Relaxed structures from a DFT study of these cases:
- a parallel bilayer of WS2 in AbA BcB stacking; at -2% biaxial strain, sites lettered from the bottom, anions in capitals
- a parallel bilayer of WS2 midway between AbA BcB and AbA CaC stacking; at -2% biaxial strain, sites lettered from the bottom, anions in capitals
- a parallel bilayer of WS2 in AbA AbA stacking; at -2% biaxial strain, sites lettered from the bottom, anions in capitals
- a parallel bilayer of WS2 sliding from AbA BcB to AbA CaC stacking; at -2% biaxial strain, sites lettered from the bottom, anions in capitals
- a parallel bilayer of WS2 with its upper layer shifted 1/6 of the cell's long diagonal from AbA AbA stacking; at -2% biaxial strain, sites lettered from the bottom, anions in capitals
- a parallel bilayer of WS2 with its upper layer shifted 5/12 of the cell's long diagonal from AbA AbA stacking; at -2% biaxial strain, sites lettered from the bottom, anions in capitals

They can include metastable forms, forms that only their symmetry keeps from distorting, and reference structures, such as a clean host or a free molecule. Many lattices were held, and may come from another functional.

A free-standing sheet (4 S and 2 W atoms), relaxed in r2SCAN+rVV10:
6
Lattice="2.6932 -1.5549 0 2.6932 1.5549 0 0 0 24" pbc="T T F"
S 0 0 6.967
W 1.795 0 8.554
S 0 0 10.142
S 0 0 13.858
W 1.795 0 15.446
S 0 0 17.033

A free-standing sheet (4 S and 2 W atoms), relaxed in r2SCAN+rVV10 with the layers' lateral shift held:
6
Lattice="2.6932 -1.5549 0 2.6932 1.5549 0 0 0 24" pbc="T T F"
S 0.002 0 7.085
W 1.796 0 8.672
S 5.384 0 10.259
S 0.9 0 13.741
W 2.693 0 15.328
S 0.896 0 16.915

A free-standing sheet (4 S and 2 W atoms), relaxed in r2SCAN+rVV10:
6
Lattice="2.6932 -1.5549 0 2.6932 1.5549 0 0 0 24" pbc="T T F"
S 0 0 7.244
W 1.795 0 8.831
S 0 0 10.419
S 1.795 0 13.581
W 3.591 0 15.168
S 1.795 0 16.756

A free-standing sheet (4 S and 2 W atoms), relaxed in r2SCAN+rVV10 with the layers' lateral shift held:
6
Lattice="2.6932 -1.5549 0 2.6932 1.5549 0 0 0 24" pbc="T T F"
S 5.385 0 7.216
W 1.795 0 8.803
S 0.001 0 10.39
S 2.243 0 13.61
W 4.04 0 15.197
S 2.245 0 16.784

A free-standing sheet (4 S and 2 W atoms), relaxed in r2SCAN+rVV10 with the layers' lateral shift held:
6
Lattice="2.6932 -1.5549 0 2.6932 1.5549 0 0 0 24" pbc="T T F"
S 0 0 7.196
W 1.796 0 8.783
S 0 0 10.37
S 2.693 0 13.63
W 4.489 0 15.217
S 2.693 0 16.804

A free-standing sheet (2 S and 1 W atoms), relaxed in r2SCAN+rVV10:
3
Lattice="2.6932 -1.5549 0 2.6932 1.5549 0 0 0 24" pbc="T T F"
S 0 0 10.413
W 1.795 0 12
S 0 0 13.587

A free-standing sheet (2 S and 1 W atoms), relaxed in r2SCAN+rVV10:
3
Lattice="2.6744 -1.5549 0 2.6744 1.5549 0 0 0 18" pbc="T T F"
S 5.348 0 7.409
W 1.784 0 9
S 5.348 0 10.591

A free-standing sheet (2 S and 1 W atoms), relaxed in r2SCAN+rVV10:
3
Lattice="2.7121 -1.5549 0 2.7121 1.5549 0 0 0 18" pbc="T T F"
S 0.001 0 7.417
W 1.807 0 9
S 0.001 0 10.583

A free-standing sheet (4 S and 2 W atoms), relaxed in rev-vdW-DF2:
6
Lattice="2.6905 -1.5534 0 2.6905 1.5534 0 0 0 24" pbc="T T F"
S 0 0 6.974
W 1.794 0 8.576
S 0 0 10.179
S 0 0 13.821
W 1.794 0 15.424
S 0 0 17.026

A free-standing sheet (4 S and 2 W atoms), relaxed in rev-vdW-DF2 with the layers' lateral shift held:
6
Lattice="2.6905 -1.5534 0 2.6905 1.5534 0 0 0 24" pbc="T T F"
S 0.002 0 7.085
W 1.794 0 8.687
S 5.379 0 10.29
S 0.899 0 13.71
W 2.69 0 15.313
S 0.895 0 16.915

A free-standing sheet (4 S and 2 W atoms), relaxed in rev-vdW-DF2:
6
Lattice="2.6905 -1.5534 0 2.6905 1.5534 0 0 0 24" pbc="T T F"
S 0 0 7.257
W 1.794 0 8.859
S 0 0 10.462
S 1.794 0 13.539
W 3.587 0 15.141
S 1.794 0 16.743

A free-standing sheet (4 S and 2 W atoms), relaxed in rev-vdW-DF2 with the layers' lateral shift held:
6
Lattice="2.6905 -1.5534 0 2.6905 1.5534 0 0 0 24" pbc="T T F"
S 5.38 0 7.226
W 1.794 0 8.828
S 0.001 0 10.431
S 2.241 0 13.57
W 4.036 0 15.172
S 2.243 0 16.774

A free-standing sheet (4 S and 2 W atoms), relaxed in rev-vdW-DF2 with the layers' lateral shift held:
6
Lattice="2.6905 -1.5534 0 2.6905 1.5534 0 0 0 24" pbc="T T F"
S 0 0 7.2
W 1.794 0 8.802
S 0 0 10.405
S 2.691 0 13.595
W 4.484 0 15.198
S 2.69 0 16.8

A free-standing sheet (2 S and 1 W atoms), relaxed in rev-vdW-DF2:
3
Lattice="2.6905 -1.5534 0 2.6905 1.5534 0 0 0 24" pbc="T T F"
S 0 0 10.398
W 1.794 0 12
S 0 0 13.602

A free-standing sheet (2 S and 1 W atoms), relaxed in rev-vdW-DF2:
3
Lattice="2.6717 -1.5534 0 2.6717 1.5534 0 0 0 18" pbc="T T F"
S 5.343 0 7.394
W 1.783 0 9
S 5.343 0 10.606

A free-standing sheet (2 S and 1 W atoms), relaxed in rev-vdW-DF2:
3
Lattice="2.7094 -1.5534 0 2.7094 1.5534 0 0 0 18" pbc="T T F"
S 0.001 0 7.402
W 1.805 0 9
S 0.001 0 10.598

A free-standing sheet (4 S and 2 W atoms), relaxed in optB86b-vdW:
6
Lattice="2.689 -1.5525 0 2.689 1.5525 0 0 0 24" pbc="T T F"
S 0 0 6.97
W 1.793 0 8.572
S 0 0 10.176
S 0 0 13.824
W 1.793 0 15.428
S 0 0 17.03

A free-standing sheet (4 S and 2 W atoms), relaxed in optB86b-vdW with the layers' lateral shift held:
6
Lattice="2.689 -1.5525 0 2.689 1.5525 0 0 0 24" pbc="T T F"
S 0.002 0 7.078
W 1.793 0 8.68
S 5.376 0 10.284
S 0.898 0 13.716
W 2.689 0 15.32
S 0.894 0 16.922

A free-standing sheet (4 S and 2 W atoms), relaxed in optB86b-vdW:
6
Lattice="2.689 -1.5525 0 2.689 1.5525 0 0 0 24" pbc="T T F"
S 0 0 7.246
W 1.793 0 8.848
S 0 0 10.452
S 1.793 0 13.549
W 3.585 0 15.152
S 1.793 0 16.754

A free-standing sheet (4 S and 2 W atoms), relaxed in optB86b-vdW with the layers' lateral shift held:
6
Lattice="2.689 -1.5525 0 2.689 1.5525 0 0 0 24" pbc="T T F"
S 5.377 0 7.215
W 1.793 0 8.817
S 0.001 0 10.421
S 2.24 0 13.58
W 4.034 0 15.183
S 2.242 0 16.786

A free-standing sheet (4 S and 2 W atoms), relaxed in optB86b-vdW with the layers' lateral shift held:
6
Lattice="2.689 -1.5525 0 2.689 1.5525 0 0 0 24" pbc="T T F"
S 0 0 7.192
W 1.793 0 8.795
S 0 0 10.398
S 2.689 0 13.602
W 4.482 0 15.205
S 2.689 0 16.808

A free-standing sheet (2 S and 1 W atoms), relaxed in optB86b-vdW:
3
Lattice="2.689 -1.5525 0 2.689 1.5525 0 0 0 24" pbc="T T F"
S 0 0 10.398
W 1.793 0 12
S 0 0 13.602

A free-standing sheet (2 S and 1 W atoms), relaxed in optB86b-vdW:
3
Lattice="2.6702 -1.5525 0 2.6702 1.5525 0 0 0 18" pbc="T T F"
S 5.34 0 7.394
W 1.782 0 9
S 5.34 0 10.606

A free-standing sheet (2 S and 1 W atoms), relaxed in optB86b-vdW:
3
Lattice="2.7078 -1.5525 0 2.7078 1.5525 0 0 0 18" pbc="T T F"
S 0.001 0 7.402
W 1.804 0 9
S 0.001 0 10.598

A free-standing sheet (4 S and 2 W atoms), relaxed in LDA:
6
Lattice="2.6572 -1.5341 0 2.6572 1.5341 0 0 0 24" pbc="T T F"
S 0 0 6.984
W 1.771 0 8.573
S 0 0 10.162
S 0 0 13.838
W 1.771 0 15.427
S 0 0 17.016

A free-standing sheet (4 S and 2 W atoms), relaxed in LDA with the layers' lateral shift held:
6
Lattice="2.6572 -1.5341 0 2.6572 1.5341 0 0 0 24" pbc="T T F"
S 0.002 0 7.117
W 1.772 0 8.705
S 5.312 0 10.295
S 0.887 0 13.705
W 2.657 0 15.295
S 0.884 0 16.883

A free-standing sheet (4 S and 2 W atoms), relaxed in LDA:
6
Lattice="2.6572 -1.5341 0 2.6572 1.5341 0 0 0 24" pbc="T T F"
S 0 0 7.336
W 1.771 0 8.925
S 0 0 10.515
S 1.771 0 13.485
W 3.543 0 15.075
S 1.771 0 16.664

A free-standing sheet (4 S and 2 W atoms), relaxed in LDA with the layers' lateral shift held:
6
Lattice="2.6572 -1.5341 0 2.6572 1.5341 0 0 0 24" pbc="T T F"
S 5.313 0 7.296
W 1.771 0 8.885
S 0.001 0 10.475
S 2.214 0 13.525
W 3.986 0 15.115
S 2.215 0 16.704

A free-standing sheet (4 S and 2 W atoms), relaxed in LDA with the layers' lateral shift held:
6
Lattice="2.6572 -1.5341 0 2.6572 1.5341 0 0 0 24" pbc="T T F"
S 0 0 7.264
W 1.771 0 8.852
S 0.001 0 10.443
S 2.658 0 13.557
W 4.429 0 15.148
S 2.657 0 16.736

A free-standing sheet (2 S and 1 W atoms), relaxed in LDA:
3
Lattice="2.6572 -1.5341 0 2.6572 1.5341 0 0 0 24" pbc="T T F"
S 0 0 10.411
W 1.771 0 12
S 0 0 13.589

A free-standing sheet (2 S and 1 W atoms), relaxed in LDA:
3
Lattice="2.6386 -1.5341 0 2.6386 1.5341 0 0 0 18" pbc="T T F"
S 5.276 0 7.407
W 1.761 0 9
S 5.276 0 10.593

A free-standing sheet (2 S and 1 W atoms), relaxed in LDA:
3
Lattice="2.6758 -1.5341 0 2.6758 1.5341 0 0 0 18" pbc="T T F"
S 0.001 0 7.415
W 1.782 0 9
S 0.001 0 10.585

A free-standing sheet (4 S and 2 W atoms), relaxed in r2SCAN+rVV10 with the layers' lateral shift held:
6
Lattice="2.6932 -1.5549 0 2.6932 1.5549 0 0 0 24" pbc="T T F"
S 2.693 1.553 7.147
W 1.796 0 8.734
S 2.693 -1.552 10.322
S 2.693 0.386 13.678
W 4.489 0.389 15.266
S 2.693 0.391 16.853
